Relaxed surfaces of Ta12N10Au9Pd (Pm)

Miller indices refer to the conventional cell with roughly a = 5.1 Å, b = 2.9 Å, c = 28.3 Å, beta = 90.0°. A slab's termination, or an adsorbate's site, needn't be the most stable one. Unless it was free, the lattice is the bulk crystal's, which may come from another functional.

A (001) slab with OH added as an adsorbate (Au36HN40OPd4Ta48), relaxed in RPBE with the first 64 atoms held:
130
Lattice="5.9444 5.1444 0 -5.9444 5.1444 0 0 0 41.2309" pbc="T T F"
Au 0 1.718 6.228
Au -4.458 4.292 6.227
Au -1.486 4.292 6.227
Au 1.486 4.292 6.227
Au 4.458 4.292 6.227
Au -2.972 6.863 6.228
Au 0 6.863 6.228
Au 2.972 6.863 6.228
Au -2.972 3.433 8.658
Au 0 3.433 8.658
Au 2.972 3.433 8.658
Au -4.458 6.005 8.658
Au -1.486 6.005 8.658
Au 1.486 6.005 8.658
Au 4.458 6.005 8.658
Au 0 8.577 8.658
Ta 0 0.002 10.923
Ta -1.486 2.575 10.925
Ta 1.486 2.575 10.925
Ta -2.972 5.147 10.923
Ta 0 5.147 10.923
Ta 2.972 5.147 10.923
Ta -1.486 7.72 10.925
Ta 1.486 7.72 10.925
N -2.972 3.432 12.393
N 0 3.432 12.393
N 2.972 3.432 12.393
N -4.458 6.005 12.392
N -1.486 6.005 12.392
N 1.486 6.005 12.392
N 4.458 6.005 12.392
N 0 8.577 12.393
Ta 0 0.003 13.832
Ta -1.486 2.575 13.832
Ta 1.486 2.575 13.832
Ta -2.972 5.147 13.832
Ta 0 5.147 13.832
Ta 2.972 5.147 13.832
Ta -1.486 7.719 13.832
Ta 1.486 7.719 13.832
N -2.972 3.432 15.29
N 0 3.432 15.29
N 2.972 3.432 15.29
N -4.458 6.004 15.289
N -1.486 6.004 15.289
N 1.486 6.004 15.289
N 4.458 6.004 15.289
N 0 8.576 15.29
Ta 0 0.002 16.745
Ta -1.486 2.574 16.745
Ta 1.486 2.574 16.745
Ta -2.972 5.146 16.745
Ta 0 5.146 16.745
Ta 2.972 5.146 16.745
Ta -1.486 7.718 16.745
Ta 1.486 7.718 16.745
N -2.972 3.431 18.198
N 0 3.431 18.198
N 2.972 3.431 18.198
N -4.458 6.003 18.198
N -1.486 6.003 18.198
N 1.486 6.003 18.198
N 4.458 6.003 18.198
N 0 8.575 18.198
Ta 0 0.001 19.654
Ta -1.486 2.574 19.654
Ta 1.486 2.574 19.654
Ta -2.972 5.146 19.654
Ta 0 5.146 19.654
Ta 2.972 5.146 19.654
Ta -1.486 7.718 19.654
Ta 1.486 7.718 19.654
N -2.972 3.431 21.106
N 0 3.431 21.106
N 2.972 3.431 21.106
N -4.458 6.004 21.106
N -1.486 6.003 21.105
N 1.486 6.003 21.105
N 4.458 6.004 21.106
N 0 8.575 21.106
Ta 0 0.001 22.566
Ta -1.486 2.574 22.567
Ta 1.486 2.574 22.567
Ta -2.972 5.146 22.566
Ta 0 5.146 22.566
Ta 2.972 5.146 22.566
Ta -1.486 7.718 22.567
Ta 1.486 7.718 22.567
N -2.973 3.431 24.004
N 0 3.429 24.005
N 2.973 3.431 24.004
N -4.459 6.002 24.002
N -1.486 6.003 24.002
N 1.486 6.003 24.002
N 4.459 6.002 24.002
N 0 8.577 24.004
Ta 0 0.004 25.473
Ta -1.488 2.573 25.479
Ta 1.488 2.573 25.479
Ta -2.971 5.147 25.474
Ta 0 5.149 25.473
Ta 2.971 5.147 25.474
Ta -1.487 7.716 25.478
Ta 1.487 7.716 25.478
Au -2.98 3.42 27.74
Au 0 3.414 27.736
Au 2.98 3.42 27.74
Au -1.486 6.015 27.749
Au 1.486 6.015 27.749
Au 0 8.562 27.744
Au -4.454 6.02 27.765
Au 4.454 6.02 27.765
Au -1.484 4.252 30.096
Au 1.484 4.252 30.096
Pd -2.976 6.841 30.122
Pd 0 6.836 30.115
Pd 2.976 6.841 30.122
Pd 0 1.648 30.17
Au -4.475 4.266 30.156
Au 4.475 4.266 30.156
Au -1.512 2.58 32.485
Au 1.512 2.58 32.485
Au -2.936 5.13 32.496
Au 0 5.109 32.526
Au 2.936 5.13 32.496
Au -1.492 7.631 32.473
Au 1.492 7.631 32.473
Au 0 0.034 32.579
O 0 9.977 34.642
H 0 0.571 35.054
